Relaxed structures from a DFT study of MoO(NH2)Cl2 adsorbed on Mo/N-terminated β-Mo2N(001)

They can include metastable forms and reference structures, such as a clean host or a free molecule. Learned potentials proposed many of the starting structures, and made any amorphous part.

A slab (Cl2H2Mo73N37O), relaxed in rev-vdW-DF2 with the first 72 atoms held:
115
Lattice="12.0037 0 0 -3.0009 9.0027 0 0 0 25" pbc="T T F"
Mo 1.511 1.5 6
Mo 7.512 1.5 6
Mo -1.49 4.501 6
Mo 4.511 4.501 6
Mo 1.51 7.502 6
Mo 7.512 7.502 6
N 0.01 0 6.094
N 6.012 0 6.094
N 3.011 3.001 6.094
N 9.013 3.001 6.094
N 0.01 6.002 6.094
N 6.012 6.002 6.094
Mo 4.511 1.5 6.188
Mo 10.513 1.5 6.188
Mo 1.511 4.501 6.188
Mo 7.512 4.501 6.188
Mo -1.49 7.502 6.188
Mo 4.511 7.502 6.188
Mo 3.011 0 7.997
Mo 9.013 0 7.997
Mo 0.01 3.001 7.997
Mo 6.012 3.001 7.997
Mo 3.011 6.002 7.997
Mo 9.013 6.002 7.997
N 1.511 1.5 8.091
N 7.512 1.5 8.091
N -1.49 4.501 8.091
N 4.511 4.501 8.091
N 1.51 7.502 8.091
N 7.512 7.502 8.091
Mo 0.01 0 8.185
Mo 6.012 0 8.185
Mo 3.011 3.001 8.185
Mo 9.013 3.001 8.185
Mo 0.01 6.002 8.185
Mo 6.012 6.002 8.185
Mo 4.511 1.5 9.993
Mo 10.513 1.5 9.993
Mo 1.511 4.501 9.993
Mo 7.512 4.501 9.993
Mo -1.49 7.502 9.993
Mo 4.511 7.502 9.993
N 3.011 0 10.088
N 9.013 0 10.088
N 0.01 3.001 10.088
N 6.012 3.001 10.088
N 3.011 6.002 10.088
N 9.013 6.002 10.088
Mo 1.511 1.5 10.182
Mo 7.512 1.5 10.182
Mo -1.49 4.501 10.182
Mo 4.511 4.501 10.182
Mo 1.51 7.502 10.182
Mo 7.512 7.502 10.182
Mo 0.01 0 11.99
Mo 6.012 0 11.99
Mo 3.011 3.001 11.99
Mo 9.013 3.001 11.99
Mo 0.01 6.002 11.99
Mo 6.012 6.002 11.99
N 4.511 1.5 12.084
N 10.513 1.5 12.084
N 1.511 4.501 12.084
N 7.512 4.501 12.084
N -1.49 7.502 12.084
N 4.511 7.502 12.084
Mo 3.011 0 12.178
Mo 9.013 0 12.178
Mo 0.01 3.001 12.178
Mo 6.012 3.001 12.178
Mo 3.011 6.002 12.178
Mo 9.013 6.002 12.178
N 3.004 3.009 14.047
N 9.015 3 14.05
N 0 6.018 14.05
N 6.023 5.99 14.049
N 3.014 8.999 14.033
N 0.012 0.005 14.054
Mo 1.521 1.524 14.149
Mo 7.494 1.49 14.125
Mo 4.499 4.479 14.141
Mo -1.499 4.502 14.155
Mo 7.545 4.528 14.248
Mo 1.526 7.528 14.159
Mo 7.518 7.498 14.156
Mo 4.528 1.503 14.254
Mo 10.521 1.509 14.258
Mo 1.506 4.522 14.252
Mo -1.527 7.477 14.25
Mo 4.508 7.483 14.255
Mo 9.023 0.01 15.966
Mo -0.002 2.995 15.981
Mo 9.055 3.014 16.044
Mo -0.004 5.955 16.037
Mo 3.008 6.01 15.971
Mo 6.016 6.043 16.037
Mo 9.017 6.01 15.969
Mo 8.958 8.982 16.047
Mo 3.025 0.035 16.084
Mo 3.063 2.955 16.128
Mo 6.002 2.986 16.064
Mo 5.941 0.033 16.163
N 7.57 1.484 16.22
N 4.508 4.564 16.24
N 1.434 1.507 16.255
N 1.484 7.442 16.282
N -1.503 4.511 16.357
N 7.511 7.488 16.36
Mo 4.597 1.472 18.056
N 3.038 0.075 18.209
O 5.828 0.123 18.174
Cl 6.226 3.211 18.527
H 2.176 0.424 18.639
Cl 2.84 3.146 18.613
H 0.32 8.206 18.669

A slab (Cl2H2Mo73N37O), relaxed in rev-vdW-DF2 with the first 72 atoms held:
115
Lattice="12.0037 0 0 -3.0009 9.0027 0 0 0 25" pbc="T T F"
Mo 1.511 1.5 6
Mo 7.512 1.5 6
Mo -1.49 4.501 6
Mo 4.511 4.501 6
Mo 1.51 7.502 6
Mo 7.512 7.502 6
N 0.01 0 6.094
N 6.012 0 6.094
N 3.011 3.001 6.094
N 9.013 3.001 6.094
N 0.01 6.002 6.094
N 6.012 6.002 6.094
Mo 4.511 1.5 6.188
Mo 10.513 1.5 6.188
Mo 1.511 4.501 6.188
Mo 7.512 4.501 6.188
Mo -1.49 7.502 6.188
Mo 4.511 7.502 6.188
Mo 3.011 0 7.997
Mo 9.013 0 7.997
Mo 0.01 3.001 7.997
Mo 6.012 3.001 7.997
Mo 3.011 6.002 7.997
Mo 9.013 6.002 7.997
N 1.511 1.5 8.091
N 7.512 1.5 8.091
N -1.49 4.501 8.091
N 4.511 4.501 8.091
N 1.51 7.502 8.091
N 7.512 7.502 8.091
Mo 0.01 0 8.185
Mo 6.012 0 8.185
Mo 3.011 3.001 8.185
Mo 9.013 3.001 8.185
Mo 0.01 6.002 8.185
Mo 6.012 6.002 8.185
Mo 4.511 1.5 9.993
Mo 10.513 1.5 9.993
Mo 1.511 4.501 9.993
Mo 7.512 4.501 9.993
Mo -1.49 7.502 9.993
Mo 4.511 7.502 9.993
N 3.011 0 10.088
N 9.013 0 10.088
N 0.01 3.001 10.088
N 6.012 3.001 10.088
N 3.011 6.002 10.088
N 9.013 6.002 10.088
Mo 1.511 1.5 10.182
Mo 7.512 1.5 10.182
Mo -1.49 4.501 10.182
Mo 4.511 4.501 10.182
Mo 1.51 7.502 10.182
Mo 7.512 7.502 10.182
Mo 0.01 0 11.99
Mo 6.012 0 11.99
Mo 3.011 3.001 11.99
Mo 9.013 3.001 11.99
Mo 0.01 6.002 11.99
Mo 6.012 6.002 11.99
N 4.511 1.5 12.084
N 10.513 1.5 12.084
N 1.511 4.501 12.084
N 7.512 4.501 12.084
N -1.49 7.502 12.084
N 4.511 7.502 12.084
Mo 3.011 0 12.178
Mo 9.013 0 12.178
Mo 0.01 3.001 12.178
Mo 6.012 3.001 12.178
Mo 3.011 6.002 12.178
Mo 9.013 6.002 12.178
N 0.009 0.001 14.028
N 0.021 5.996 14.041
N 3.023 2.983 14.05
N 9.004 3.015 14.052
Mo -1.489 4.529 14.145
N 6.016 6.003 14.056
Mo 1.509 7.484 14.12
N 3.014 9.001 14.05
Mo 1.492 1.48 14.15
Mo 4.554 1.534 14.249
Mo 7.5 1.509 14.154
Mo 1.513 4.477 14.247
Mo 4.521 4.494 14.158
Mo -1.495 7.5 14.241
Mo 7.542 7.512 14.164
Mo 10.518 1.52 14.254
Mo 7.481 4.479 14.254
Mo 4.508 7.495 14.261
Mo 6.053 0.015 16.045
Mo 0.005 3.003 15.961
Mo 3.021 3.029 16.04
Mo 6.009 2.999 15.973
Mo 9.002 2.957 16.042
Mo 3.022 6.005 15.969
Mo 5.99 9 15.968
Mo -0.049 6.028 16.11
Mo 5.973 5.989 16.051
Mo 9.025 6.024 16.093
Mo -2.937 8.947 16.144
Mo -0.014 8.971 16.093
N 10.498 4.444 16.247
N 1.578 7.484 16.22
N 1.497 1.562 16.27
N 7.439 7.524 16.265
N 7.499 1.513 16.357
N 4.518 4.488 16.357
Mo -1.378 7.552 18.055
O -0.123 8.872 18.105
N -2.941 8.96 18.262
Cl 0.237 5.779 18.565
Cl 8.864 5.886 18.589
H 0.362 0.817 18.731
H 8.217 8.604 18.715
